Relaxed structures from a DFT study of Ti substituting for Si at the metastable form of the coincidence interface of C54 TiSi2(001) with N-terminated wurtzite AlN(000-1)

They can include metastable forms and reference structures, such as a clean host or a free molecule. Learned potentials proposed many of the starting structures, and made any amorphous part.

A periodic cell (Al36N36Si53Ti28), relaxed in r2SCAN with the first 30 atoms held:
153
Lattice="9.5153 0 0 4.7153 8.2648 0 0.8578 1.5843 25.1035" pbc="T T T"
N 3.264 2.288 20.747
N 4.846 5.055 20.742
N 11.171 5.067 20.727
N 8.016 5.071 20.821
N 9.573 7.799 20.839
N 6.41 7.801 20.876
N 6.425 2.31 20.958
N 9.617 2.317 20.951
N 12.746 7.788 20.97
Al 4.761 3.267 21.393
Al 11.278 3.281 21.377
Al 6.401 5.943 21.395
Al 12.765 5.861 21.38
Al 9.617 5.959 21.353
Al 7.999 8.756 21.404
Al 8.016 3.275 21.486
Al 11.121 8.715 21.503
Al 14.354 8.726 21.539
Si 3.304 4.128 23.579
Ti 5.778 2.685 23.942
Si 5.774 5.519 23.864
Si 10.285 5.495 23.869
Si 7.996 9.505 23.86
Ti 10.445 2.698 23.997
Si 8.1 3.957 23.974
Ti 8.064 6.863 24.004
Ti 12.829 6.898 23.989
Si 5.597 8.288 24.005
Si 10.604 8.311 23.977
Si 12.884 9.576 24.112
Si 3.631 1.822 0.906
Ti 10.831 3.211 0.855
Si 1.384 0.482 0.964
Si 6.085 0.472 1.006
Si 8.433 1.821 1.014
Ti 6.064 3.221 0.963
Si 3.723 4.61 0.958
Si 8.485 4.612 0.974
Si 10.778 5.949 1.007
Si 6.001 5.957 0.996
Ti 8.412 7.342 0.955
Ti 13.187 7.343 1.103
Si 3.749 0.5 3.081
Si 1.284 1.846 3.079
Si 6.048 1.837 3.113
Ti 3.701 3.209 3.092
Ti 8.45 3.232 3.127
Si 6.105 4.612 3.117
Si 10.868 4.575 3.084
Si 8.406 5.968 3.115
Ti 10.823 7.344 3.127
Ti 6.052 7.361 3.116
Si 8.497 0.501 3.153
Si 3.655 5.92 3.154
Ti 2.53 1.172 5.227
Ti 7.279 1.181 5.239
Si 4.924 2.565 5.22
Si 9.696 2.554 5.243
Si 2.488 3.902 5.231
Ti 9.653 5.293 5.229
Si 12.05 6.694 5.25
Si 4.843 8.046 5.248
Si 9.583 8.037 5.22
Si 7.247 3.929 5.252
Ti 4.894 5.297 5.26
Si 7.291 6.706 5.254
Ti 4.93 1.163 7.337
Ti 9.715 1.16 7.398
Si 2.576 2.571 7.366
Si 7.305 2.571 7.359
Si 4.901 3.903 7.38
Si 9.65 3.934 7.381
Ti 7.258 5.326 7.394
Ti 12.038 5.308 7.361
Si 4.886 6.728 7.368
Si 9.665 6.699 7.361
Si 7.225 8.042 7.391
Si 11.983 8.054 7.372
Si 3.762 1.904 9.41
Si 8.476 1.924 9.392
Ti 6.169 3.249 9.548
Ti 10.871 3.265 9.514
Si 3.896 4.682 9.466
Si 8.545 4.658 9.47
Si 10.833 6.095 9.507
Si 5.99 6.179 9.54
Ti 13.181 7.478 9.549
Si 10.748 8.62 9.483
Ti 8.379 7.34 9.576
Si 6.098 8.67 9.734
Ti 4.173 3.201 11.528
Si 3.26 0.738 11.589
Si 9.326 0.765 11.616
Si 6.94 0.941 11.567
Ti 8.302 3.204 11.565
Si 6.975 5.422 11.56
Ti 9.625 5.605 11.641
Ti 12.401 5.613 11.57
Si 11.131 3.483 11.998
N 6.422 5.897 13.343
N 11.163 8.744 13.345
N 7.957 8.688 13.437
N 14.331 8.68 13.416
N 4.786 3.186 13.5
N 12.752 5.962 13.517
N 8.021 3.168 13.627
N 9.584 5.985 13.602
N 11.128 3.139 13.765
Al 6.39 7.726 13.946
Al 6.401 2.31 14.01
Al 4.824 5.021 13.992
Al 8.009 5.002 14.041
Al 9.583 7.815 13.977
Al 12.73 7.782 13.99
Al 3.243 2.244 14.085
Al 9.546 2.217 14.134
Al 11.164 5.048 14.1
N 6.413 2.269 15.925
N 4.838 5.042 15.909
N 7.986 5.037 15.947
N 6.384 7.776 15.87
N 9.584 7.828 15.896
N 12.732 7.813 15.899
N 9.574 2.235 16.01
N 3.256 2.256 15.973
N 11.174 5.043 15.987
Al 4.845 3.195 16.47
Al 7.992 3.189 16.497
Al 11.166 3.184 16.479
Al 6.413 5.96 16.48
Al 9.573 5.981 16.451
Al 12.764 5.978 16.463
Al 7.975 8.689 16.477
Al 11.157 8.727 16.509
Al 14.319 8.685 16.528
N 4.859 3.205 18.368
N 8.008 3.202 18.422
N 11.172 3.199 18.376
N 6.42 5.978 18.369
N 9.576 5.984 18.351
N 12.769 5.991 18.36
N 7.978 8.696 18.371
N 11.17 8.725 18.427
N 14.325 8.706 18.439
Al 3.258 2.282 18.878
Al 4.837 5.05 18.882
Al 8.006 5.055 18.919
Al 11.171 5.055 18.852
Al 9.571 7.799 18.939
Al 6.427 2.298 18.997
Al 9.605 2.291 18.99
Al 6.404 7.793 18.976
Al 12.748 7.792 19.015

A periodic cell (Al36N36Si53Ti28), relaxed in r2SCAN with the first 30 atoms held:
153
Lattice="9.5153 0 0 4.7153 8.2648 0 0.8578 1.5843 25.1035" pbc="T T T"
N 3.264 2.288 20.747
N 4.846 5.055 20.742
N 11.171 5.067 20.727
N 8.016 5.071 20.821
N 9.573 7.799 20.839
N 6.41 7.801 20.876
N 6.425 2.31 20.958
N 9.617 2.317 20.951
N 12.746 7.788 20.97
Al 4.761 3.267 21.393
Al 11.278 3.281 21.377
Al 6.401 5.943 21.395
Al 12.765 5.861 21.38
Al 9.617 5.959 21.353
Al 7.999 8.756 21.404
Al 8.016 3.275 21.486
Al 11.121 8.715 21.503
Al 14.354 8.726 21.539
Si 3.304 4.128 23.579
Ti 5.778 2.685 23.942
Si 5.774 5.519 23.864
Si 10.285 5.495 23.869
Si 7.996 9.505 23.86
Ti 10.445 2.698 23.997
Si 8.1 3.957 23.974
Ti 8.064 6.863 24.004
Ti 12.829 6.898 23.989
Si 5.597 8.288 24.005
Si 10.604 8.311 23.977
Si 12.884 9.576 24.112
Ti 10.822 3.197 0.847
Si 3.622 1.806 0.905
Ti 8.403 7.331 0.944
Si 1.377 0.468 0.959
Si 6.077 0.458 1.012
Si 8.424 1.801 1.01
Ti 6.055 3.204 0.965
Si 3.713 4.597 0.959
Si 8.474 4.597 0.964
Si 5.993 5.944 0.991
Si 10.773 5.94 1.002
Ti 13.179 7.331 1.107
Si 3.74 0.483 3.074
Si 1.274 1.825 3.059
Si 6.041 1.814 3.126
Ti 3.697 3.188 3.09
Ti 8.44 3.217 3.106
Si 6.088 4.6 3.113
Si 10.862 4.554 3.064
Si 8.381 5.952 3.088
Ti 10.804 7.324 3.132
Ti 6.027 7.352 3.107
Si 8.473 0.494 3.165
Si 3.639 5.902 3.158
Ti 2.507 1.153 5.206
Si 4.906 2.535 5.243
Si 9.669 2.524 5.222
Si 2.476 3.878 5.212
Si 7.234 3.886 5.217
Ti 9.639 5.281 5.177
Si 7.282 6.709 5.215
Si 9.562 8.021 5.229
Ti 7.261 1.163 5.285
Ti 4.878 5.277 5.269
Si 12.033 6.678 5.258
Si 4.818 8.027 5.252
Si 2.542 2.532 7.342
Si 9.68 3.878 7.269
Ti 7.178 5.318 7.296
Ti 4.918 1.11 7.373
Ti 9.678 1.143 7.4
Si 7.278 2.611 7.422
Si 4.842 3.866 7.387
Ti 12.019 5.277 7.354
Si 9.577 6.609 7.367
Si 4.849 6.734 7.401
Si 7.185 8.03 7.363
Si 11.983 8.006 7.418
Si 3.677 1.839 9.423
Si 8.432 1.905 9.433
Ti 8.459 4.628 9.374
Si 10.773 5.974 9.433
Ti 10.837 3.168 9.487
Si 3.785 4.644 9.496
Si 6.001 6.047 9.495
Si 10.75 8.559 9.524
Ti 6.046 3.193 9.611
Ti 8.339 7.365 9.584
Ti 13.092 7.401 9.708
Si 6.037 8.579 9.74
Ti 4.079 3.187 11.505
Si 9.371 0.806 11.635
Si 6.945 0.973 11.581
Ti 8.332 3.213 11.642
Si 6.969 5.409 11.557
Ti 9.643 5.692 11.636
Si 7.983 8.947 11.607
Si 12.385 5.585 11.709
Si 11.105 3.534 11.967
N 6.433 5.896 13.331
N 14.35 8.686 13.432
N 11.178 8.754 13.356
N 4.784 3.196 13.495
N 12.754 5.969 13.512
N 7.966 8.69 13.465
N 9.606 6.013 13.63
N 8.038 3.176 13.665
N 11.157 3.194 13.742
Al 6.401 2.321 14.011
Al 4.832 5.018 13.984
Al 8.034 5.021 14.043
Al 6.402 7.726 13.956
Al 9.597 7.835 14.004
Al 12.741 7.798 13.995
Al 9.582 2.235 14.134
Al 3.252 2.258 14.088
Al 11.161 5.08 14.137
N 6.418 2.277 15.928
N 7.993 5.049 15.949
N 4.841 5.052 15.903
N 6.391 7.777 15.876
N 9.593 7.842 15.915
N 12.741 7.817 15.901
N 9.595 2.244 16.008
N 3.258 2.266 15.976
N 11.184 5.056 16.01
Al 4.85 3.203 16.471
Al 8.002 3.196 16.489
Al 11.177 3.194 16.495
Al 6.418 5.964 16.485
Al 9.577 5.994 16.463
Al 12.775 5.988 16.481
Al 7.98 8.698 16.483
Al 11.167 8.737 16.517
Al 14.329 8.693 16.529
N 4.862 3.21 18.368
N 8.014 3.206 18.417
N 11.176 3.205 18.384
N 6.423 5.981 18.371
N 9.578 5.989 18.357
N 12.776 5.997 18.369
N 7.98 8.701 18.374
N 11.177 8.731 18.431
N 14.329 8.712 18.438
Al 3.263 2.286 18.882
Al 4.842 5.053 18.887
Al 8.009 5.057 18.921
Al 11.174 5.06 18.856
Al 9.574 7.804 18.942
Al 6.432 2.303 18.997
Al 9.608 2.295 18.993
Al 6.407 7.797 18.978
Al 12.753 7.798 19.02

A slab (Al36N36Si53Ti28, net moment 0.9 μB), relaxed in r2SCAN with the first 30 atoms held:
153
Lattice="9.5153 0 0 4.7153 8.2648 0 0 0 36.88" pbc="T T F"
N 11.171 5.067 13.536
N 3.264 2.288 13.556
N 4.846 5.055 13.551
N 8.016 5.071 13.63
N 9.573 7.799 13.648
N 6.41 7.801 13.685
N 6.425 2.31 13.767
N 9.617 2.317 13.761
N 12.746 7.788 13.779
Al 3.284 0.491 14.213
Al 4.761 3.267 14.203
Al 11.278 3.281 14.186
Al 6.401 5.943 14.205
Al 12.765 5.861 14.19
Al 9.617 5.959 14.163
Al 6.406 0.45 14.312
Al 9.639 0.461 14.348
Al 8.016 3.275 14.295
Si 3.304 4.128 16.388
Si 3.281 1.24 16.669
Si 5.774 5.519 16.674
Si 10.285 5.495 16.679
Si 0.882 0.023 16.814
Si 5.889 0.046 16.786
Ti 5.778 2.685 16.751
Ti 10.445 2.698 16.806
Si 8.1 3.957 16.783
Ti 8.064 6.863 16.813
Ti 12.829 6.898 16.798
Si 8.169 1.311 16.921
Ti 1.682 1.382 5.367
N 3.111 0.558 6.256
N 9.771 0.553 6.251
N 11.191 3.028 6.26
N 6.451 0.479 6.487
N 7.999 3.232 6.522
N 9.58 5.968 6.528
N 12.779 5.969 6.521
N 4.872 3.231 6.565
N 6.423 5.947 6.557
Al 6.439 2.318 6.845
Al 7.997 5.043 6.845
Al 11.18 5.103 6.811
Al 9.617 7.785 6.805
Al 12.721 7.788 6.805
Al 4.849 5.046 6.852
Al 3.389 2.371 7
Al 9.475 2.368 6.992
Al 6.401 7.664 6.992
N 11.181 5 8.777
N 9.547 7.846 8.769
N 12.787 7.845 8.77
N 3.24 2.282 8.86
N 6.45 2.285 8.859
N 9.618 2.28 8.852
N 8.005 5.036 8.867
N 4.836 5.054 8.874
N 6.397 7.838 8.852
Al 9.585 5.974 9.188
Al 12.767 5.982 9.201
Al 3.274 0.455 9.348
Al 6.455 0.468 9.254
Al 4.876 3.222 9.255
Al 8.005 3.218 9.303
Al 11.181 3.212 9.343
Al 6.424 5.958 9.267
Al 9.61 0.464 9.376
N 3.276 0.451 11.245
N 4.861 3.207 11.212
N 11.179 3.213 11.241
N 6.431 5.993 11.217
N 9.597 5.992 11.168
N 12.756 6.002 11.181
N 6.46 0.458 11.252
N 9.612 0.469 11.301
N 8.028 3.207 11.277
Al 4.837 5.062 11.627
Al 11.176 5.077 11.634
Al 3.275 2.297 11.674
Al 6.432 2.297 11.726
Al 8.018 5.07 11.667
Al 9.587 7.799 11.708
Al 9.608 2.307 11.785
Al 6.411 7.798 11.755
Al 12.743 7.794 11.768
Si 4.47 3.386 18.816
Ti 11.666 4.772 18.779
Ti 4.54 0.638 18.87
Si 2.231 2.039 18.875
Si 6.928 2.028 18.921
Si 9.271 3.377 18.926
Ti 6.906 4.777 18.888
Si 4.564 6.165 18.87
Si 9.326 6.169 18.888
Si 6.84 7.518 18.907
Si 11.613 7.511 18.917
Ti 9.311 0.636 19.021
Ti 6.936 0.631 21.045
Ti 2.164 0.65 21.036
Si 4.574 2.059 21
Si 2.116 3.391 21
Si 6.881 3.381 21.038
Ti 4.536 4.761 21.011
Ti 9.283 4.785 21.041
Si 11.705 6.133 21.005
Si 6.942 6.168 21.043
Si 9.233 7.525 21.032
Si 9.321 2.056 21.077
Si 4.484 7.474 21.075
Si 5.686 1.324 23.126
Ti 10.47 6.82 23.145
Si 0.947 1.325 23.162
Ti 3.351 2.715 23.162
Ti 8.106 2.723 23.186
Si 5.763 4.113 23.151
Si 10.533 4.1 23.158
Si 3.307 5.429 23.16
Si 8.061 5.437 23.183
Ti 5.71 6.831 23.181
Si 8.104 8.238 23.161
Si 12.863 8.229 23.171
Si 10.452 8.242 25.226
Si 3.304 1.339 25.324
Si 8.077 1.334 25.324
Ti 5.741 2.7 25.259
Ti 10.494 2.704 25.298
Si 5.734 5.421 25.31
Si 10.5 5.431 25.321
Ti 8.09 6.845 25.297
Ti 12.874 6.834 25.286
Si 5.692 8.259 25.273
Si 3.374 4.103 25.355
Si 8.155 4.097 25.367
Si 11.597 7.611 27.297
Ti 4.487 0.568 27.408
Si 6.828 1.895 27.406
Si 4.665 3.412 27.382
Si 4.698 6.195 27.426
Si 9.364 6.167 27.42
Si 6.773 7.63 27.407
Ti 9.249 0.65 27.496
Si 2.119 1.886 27.49
Si 9.464 3.427 27.453
Ti 6.971 4.8 27.548
Ti 11.731 4.864 27.627
Si 3.647 2.409 29.226
Si 8.068 2.649 29.196
Si 7.926 6.794 29.297
Si 12.956 7.011 29.344
Ti 4.638 4.726 29.502
Ti 10.415 7.358 29.465
Ti 9.351 4.785 29.563
Si 11.772 5.236 30.291

A slab (Al36N36Si54Ti27, net moment 5 μB), relaxed in r2SCAN with the first 30 atoms held:
153
Lattice="9.5153 0 0 4.7153 8.2648 0 0 0 36.88" pbc="T T F"
N 11.171 5.067 13.536
N 3.264 2.288 13.556
N 4.846 5.055 13.551
N 8.016 5.071 13.63
N 9.573 7.799 13.648
N 6.41 7.801 13.685
N 6.425 2.31 13.767
N 9.617 2.317 13.761
N 12.746 7.788 13.779
Al 3.284 0.491 14.213
Al 4.761 3.267 14.203
Al 11.278 3.281 14.186
Al 6.401 5.943 14.205
Al 12.765 5.861 14.19
Al 9.617 5.959 14.163
Al 6.406 0.45 14.312
Al 9.639 0.461 14.348
Al 8.016 3.275 14.295
Si 3.304 4.128 16.388
Si 3.281 1.24 16.669
Si 5.774 5.519 16.674
Si 10.285 5.495 16.679
Si 0.882 0.023 16.814
Si 5.889 0.046 16.786
Ti 5.778 2.685 16.751
Ti 10.445 2.698 16.806
Si 8.1 3.957 16.783
Ti 8.064 6.863 16.813
Ti 12.829 6.898 16.798
Si 8.169 1.311 16.921
N 9.622 0.467 6.49
N 4.851 3.222 6.544
N 3.279 0.466 6.557
N 6.454 0.463 6.56
N 8.023 3.22 6.557
N 11.195 3.224 6.578
N 6.418 5.977 6.573
N 9.595 5.978 6.553
N 12.767 5.978 6.565
Al 9.607 2.234 6.88
Al 3.32 2.297 6.872
Al 6.387 2.328 6.883
Al 4.795 5.016 6.867
Al 8.059 5.083 6.886
Al 11.17 5.113 6.869
Al 9.555 7.77 6.869
Al 12.812 7.799 6.857
Al 6.379 7.863 6.861
N 3.239 2.297 8.842
N 6.469 2.281 8.831
N 9.6 2.316 8.828
N 7.981 5.029 8.834
N 11.19 5.03 8.847
N 4.854 5.073 8.843
N 6.407 7.797 8.828
N 9.6 7.842 8.838
N 12.734 7.829 8.832
Al 4.858 3.218 9.221
Al 9.592 5.978 9.212
Al 12.768 5.989 9.249
Al 3.273 0.459 9.279
Al 6.461 0.468 9.345
Al 9.614 0.465 9.276
Al 8.021 3.21 9.342
Al 11.182 3.214 9.316
Al 6.421 5.981 9.319
N 3.274 0.452 11.218
N 4.867 3.209 11.191
N 11.178 3.21 11.233
N 6.433 5.986 11.233
N 9.583 5.984 11.178
N 12.769 5.996 11.204
N 6.461 0.472 11.293
N 9.616 0.472 11.263
N 8.023 3.21 11.284
Al 4.84 5.054 11.648
Al 11.175 5.068 11.628
Al 3.272 2.292 11.655
Al 8.016 5.068 11.7
Al 6.41 7.812 11.738
Al 9.572 7.803 11.703
Al 6.427 2.307 11.761
Al 9.616 2.298 11.772
Al 12.76 7.801 11.764
Si 4.47 3.388 18.814
Ti 11.666 4.774 18.779
Ti 4.54 0.639 18.87
Si 2.23 2.041 18.873
Si 6.929 2.029 18.921
Si 9.27 3.377 18.927
Ti 6.906 4.779 18.888
Si 4.564 6.165 18.871
Si 9.326 6.169 18.887
Si 6.84 7.519 18.906
Si 11.614 7.512 18.918
Ti 9.31 0.637 19.023
Ti 6.937 0.631 21.047
Ti 2.162 0.653 21.033
Si 4.573 2.059 21
Si 2.113 3.393 20.999
Si 6.881 3.383 21.039
Ti 4.535 4.761 21.012
Ti 9.28 4.788 21.042
Si 11.706 6.133 21.004
Si 6.937 6.169 21.044
Si 9.233 7.529 21.026
Si 9.323 2.056 21.078
Si 4.486 7.475 21.078
Si 5.692 1.333 23.127
Ti 10.463 6.822 23.135
Si 0.948 1.316 23.163
Ti 3.348 2.719 23.156
Ti 8.107 2.723 23.185
Si 5.76 4.11 23.157
Si 10.526 4.099 23.152
Si 3.307 5.435 23.16
Si 8.055 5.442 23.181
Ti 5.71 6.828 23.19
Si 8.098 8.234 23.154
Si 12.864 8.227 23.178
Si 10.451 8.241 25.212
Si 3.305 1.326 25.279
Si 8.072 1.332 25.327
Ti 5.716 2.702 25.274
Ti 10.48 2.702 25.283
Si 3.373 4.114 25.338
Si 5.724 5.406 25.325
Si 10.479 5.441 25.297
Ti 12.878 6.827 25.296
Ti 8.083 6.855 25.305
Si 5.694 8.256 25.293
Si 8.128 4.101 25.365
Si 11.596 7.632 27.271
Ti 4.482 0.559 27.38
Si 6.788 1.91 27.413
Si 4.52 3.296 27.449
Si 9.425 3.44 27.402
Si 9.375 6.159 27.429
Si 6.776 7.619 27.442
Ti 9.251 0.655 27.498
Si 2.174 1.939 27.464
Si 4.733 6.171 27.458
Ti 6.96 4.775 27.57
Ti 11.724 4.907 27.558
Si 8.07 2.62 29.187
Si 7.959 6.73 29.316
Si 12.969 6.994 29.299
Si 4.645 2.031 29.537
Si 2.274 3.164 29.547
Ti 4.577 4.621 29.545
Ti 10.42 7.476 29.465
Ti 9.405 4.701 29.573
Si 11.717 5.356 30.387

A slab (Al36N36Si53Ti28, net moment 5 μB), relaxed in r2SCAN with the first 30 atoms held:
153
Lattice="9.5153 0 0 4.7153 8.2648 0 0 0 36.88" pbc="T T F"
N 11.171 5.067 13.536
N 3.264 2.288 13.556
N 4.846 5.055 13.551
N 8.016 5.071 13.63
N 9.573 7.799 13.648
N 6.41 7.801 13.685
N 6.425 2.31 13.767
N 9.617 2.317 13.761
N 12.746 7.788 13.779
Al 3.284 0.491 14.213
Al 4.761 3.267 14.203
Al 11.278 3.281 14.186
Al 6.401 5.943 14.205
Al 12.765 5.861 14.19
Al 9.617 5.959 14.163
Al 6.406 0.45 14.312
Al 9.639 0.461 14.348
Al 8.016 3.275 14.295
Si 3.304 4.128 16.388
Si 3.281 1.24 16.669
Si 5.774 5.519 16.674
Si 10.285 5.495 16.679
Si 0.882 0.023 16.814
Si 5.889 0.046 16.786
Ti 5.778 2.685 16.751
Ti 10.445 2.698 16.806
Si 8.1 3.957 16.783
Ti 8.064 6.863 16.813
Ti 12.829 6.898 16.798
Si 8.169 1.311 16.921
N 3.279 0.467 6.528
N 8.025 3.222 6.5
N 12.767 5.977 6.546
N 6.453 0.467 6.555
N 9.625 0.472 6.556
N 4.849 3.221 6.576
N 11.194 3.221 6.565
N 6.425 5.976 6.559
N 9.597 5.973 6.577
Al 3.225 2.26 6.865
Al 6.496 2.332 6.88
Al 9.592 2.357 6.859
Al 7.98 5.006 6.864
Al 11.238 5.039 6.869
Al 4.816 5.105 6.871
Al 6.461 7.809 6.862
Al 9.531 7.844 6.881
Al 12.756 7.755 6.882
N 3.282 2.315 8.842
N 6.425 2.283 8.828
N 9.604 2.274 8.834
N 4.851 5.032 8.841
N 8.019 5.063 8.835
N 11.156 5.06 8.845
N 6.374 7.817 8.83
N 9.612 7.805 8.83
N 12.752 7.849 8.829
Al 3.274 0.463 9.231
Al 12.764 5.986 9.218
Al 6.458 0.47 9.345
Al 9.615 0.472 9.348
Al 4.858 3.212 9.316
Al 8.025 3.212 9.264
Al 11.183 3.213 9.251
Al 6.425 5.982 9.273
Al 9.59 5.978 9.311
N 3.276 0.451 11.196
N 4.869 3.21 11.234
N 11.181 3.212 11.205
N 6.431 5.987 11.212
N 9.585 5.987 11.223
N 12.771 5.998 11.188
N 6.461 0.472 11.289
N 9.614 0.469 11.295
N 8.021 3.211 11.253
Al 11.183 5.06 11.629
Al 3.262 2.289 11.653
Al 4.843 5.064 11.65
Al 8.007 5.061 11.694
Al 6.417 7.807 11.734
Al 9.57 7.812 11.714
Al 6.439 2.308 11.765
Al 9.615 2.31 11.755
Al 12.756 7.797 11.775
Si 4.471 3.388 18.817
Ti 11.666 4.775 18.781
Ti 4.54 0.64 18.87
Si 2.23 2.042 18.874
Si 6.929 2.029 18.923
Si 9.27 3.377 18.925
Ti 6.906 4.778 18.887
Si 4.564 6.167 18.876
Si 9.326 6.17 18.886
Si 6.84 7.518 18.906
Si 11.614 7.514 18.92
Ti 9.31 0.636 19.022
Ti 2.165 0.652 21.032
Si 4.579 2.057 21.002
Si 2.113 3.399 20.997
Si 6.88 3.385 21.042
Ti 4.534 4.763 21.015
Ti 9.28 4.789 21.037
Si 11.703 6.136 21.01
Si 6.939 6.167 21.044
Si 9.238 7.526 21.027
Ti 6.94 0.633 21.054
Si 9.322 2.059 21.074
Si 4.479 7.478 21.083
Si 5.697 1.331 23.14
Ti 3.35 2.718 23.147
Ti 10.463 6.826 23.143
Si 0.953 1.327 23.154
Ti 8.106 2.719 23.184
Si 5.756 4.105 23.163
Si 10.516 4.103 23.153
Si 3.304 5.437 23.166
Si 8.056 5.427 23.181
Ti 5.709 6.83 23.182
Si 8.1 8.227 23.157
Si 12.864 8.248 23.207
Si 10.452 8.252 25.239
Si 0.941 -0.001 25.264
Si 3.311 1.324 25.266
Ti 5.703 2.71 25.284
Ti 10.493 2.712 25.278
Si 3.384 4.104 25.338
Si 5.695 5.418 25.312
Si 10.481 5.438 25.297
Ti 8.08 6.833 25.304
Ti 12.852 6.824 25.314
Si 8.024 1.369 25.393
Si 8.092 4.043 25.389
Si 11.618 7.771 27.295
Ti 4.459 0.563 27.398
Si 2.203 1.986 27.435
Si 4.501 3.229 27.448
Si 9.345 3.346 27.425
Si 9.41 6.134 27.425
Si 6.761 7.617 27.394
Ti 9.329 0.633 27.458
Ti 11.712 4.914 27.544
Si 4.668 6.174 27.481
Ti 6.932 4.942 27.552
Ti 6.973 2.191 27.811
Si 8.033 6.863 29.244
Si 12.895 6.938 29.347
Si 1.942 3.178 29.543
Ti 10.411 7.561 29.48
Si 4.958 2.014 29.598
Ti 4.4 4.565 29.557
Ti 9.13 4.588 29.555
Si 6.748 3.63 29.984
Si 11.494 5.357 30.355

A slab (Al36N36Si53Ti28, net moment 6.2 μB), relaxed in r2SCAN with the first 30 atoms held:
153
Lattice="9.5153 0 0 4.7153 8.2648 0 0 0 36.88" pbc="T T F"
N 11.171 5.067 13.536
N 3.264 2.288 13.556
N 4.846 5.055 13.551
N 8.016 5.071 13.63
N 9.573 7.799 13.648
N 6.41 7.801 13.685
N 6.425 2.31 13.767
N 9.617 2.317 13.761
N 12.746 7.788 13.779
Al 3.284 0.491 14.213
Al 4.761 3.267 14.203
Al 11.278 3.281 14.186
Al 6.401 5.943 14.205
Al 12.765 5.861 14.19
Al 9.617 5.959 14.163
Al 6.406 0.45 14.312
Al 9.639 0.461 14.348
Al 8.016 3.275 14.295
Si 3.304 4.128 16.388
Si 3.281 1.24 16.669
Si 5.774 5.519 16.674
Si 10.285 5.495 16.679
Si 0.882 0.023 16.814
Si 5.889 0.046 16.786
Ti 5.778 2.685 16.751
Ti 10.445 2.698 16.806
Si 8.1 3.957 16.783
Ti 8.064 6.863 16.813
Ti 12.829 6.898 16.798
Si 8.169 1.311 16.921
N 3.279 0.467 6.529
N 8.025 3.222 6.501
N 12.767 5.977 6.547
N 6.453 0.467 6.555
N 9.625 0.471 6.556
N 4.849 3.222 6.576
N 11.195 3.221 6.564
N 6.425 5.976 6.559
N 9.597 5.973 6.578
Al 3.226 2.26 6.866
Al 6.496 2.332 6.88
Al 9.591 2.356 6.86
Al 7.978 5.006 6.864
Al 11.238 5.04 6.869
Al 4.818 5.106 6.87
Al 6.461 7.808 6.862
Al 9.531 7.844 6.882
Al 12.756 7.755 6.883
N 3.281 2.316 8.842
N 6.425 2.283 8.828
N 9.605 2.274 8.834
N 4.851 5.032 8.842
N 8.02 5.063 8.835
N 11.156 5.059 8.845
N 6.374 7.818 8.831
N 9.612 7.805 8.83
N 12.752 7.85 8.829
Al 3.273 0.463 9.231
Al 12.764 5.985 9.217
Al 6.458 0.469 9.345
Al 9.616 0.472 9.348
Al 4.858 3.212 9.316
Al 8.025 3.212 9.264
Al 11.183 3.213 9.253
Al 6.425 5.982 9.271
Al 9.59 5.978 9.311
N 3.276 0.451 11.196
N 4.869 3.21 11.233
N 11.181 3.212 11.206
N 6.431 5.987 11.211
N 9.585 5.987 11.223
N 12.77 5.998 11.188
N 6.461 0.472 11.289
N 9.614 0.469 11.295
N 8.021 3.211 11.253
Al 4.843 5.064 11.65
Al 11.184 5.06 11.63
Al 3.263 2.289 11.653
Al 8.007 5.061 11.694
Al 6.417 7.807 11.733
Al 9.57 7.811 11.714
Al 6.439 2.308 11.765
Al 9.615 2.309 11.755
Al 12.756 7.797 11.774
Si 4.469 3.39 18.817
Ti 11.668 4.777 18.778
Ti 4.541 0.641 18.873
Si 2.232 2.044 18.874
Si 6.928 2.031 18.919
Si 9.274 3.381 18.925
Ti 6.908 4.781 18.886
Si 4.564 6.165 18.871
Si 9.329 6.172 18.887
Si 6.843 7.521 18.906
Si 11.615 7.514 18.92
Ti 9.313 0.639 19.021
Ti 6.934 0.637 21.047
Ti 2.167 0.653 21.032
Si 4.581 2.063 21.005
Si 2.118 3.396 20.999
Si 6.88 3.387 21.036
Ti 4.534 4.766 21.016
Ti 9.282 4.789 21.04
Si 11.704 6.138 21.01
Si 6.941 6.17 21.041
Si 9.237 7.525 21.035
Si 9.323 2.06 21.072
Si 4.486 7.478 21.071
Si 5.687 1.324 23.149
Si 10.533 4.109 23.149
Si 0.957 1.326 23.155
Ti 3.354 2.721 23.16
Ti 8.108 2.732 23.172
Si 5.762 4.112 23.156
Si 3.304 5.436 23.166
Si 8.065 5.453 23.178
Ti 5.711 6.836 23.175
Ti 10.47 6.834 23.16
Si 8.113 8.244 23.164
Si 12.865 8.231 23.166
Si 3.316 1.332 25.324
Si 8.082 1.322 25.277
Ti 5.723 2.715 25.289
Ti 10.478 2.706 25.272
Si 8.132 4.107 25.338
Si 5.717 5.437 25.302
Si 10.491 5.428 25.317
Ti 12.865 6.849 25.293
Ti 8.085 6.859 25.31
Si 10.469 8.242 25.279
Si 5.703 8.262 25.276
Si 3.378 4.111 25.354
Si 6.836 1.846 27.377
Si 2.135 1.987 27.419
Si 9.383 3.425 27.401
Si 4.678 6.21 27.425
Si 9.383 6.177 27.436
Si 6.772 7.618 27.428
Si 11.643 7.606 27.375
Ti 4.517 0.585 27.489
Ti 9.262 0.67 27.471
Si 4.558 3.318 27.467
Ti 6.962 4.818 27.499
Ti 11.721 4.845 27.591
Si 7.787 2.743 29.299
Si 7.939 6.729 29.319
Si 12.975 6.93 29.425
Ti 4.863 4.71 29.512
Ti 9.376 4.677 29.534
Si 5.525 1.848 29.612
Ti 3.137 2.76 29.557
Ti 10.438 7.265 29.585
Si 11.803 5.05 30.29
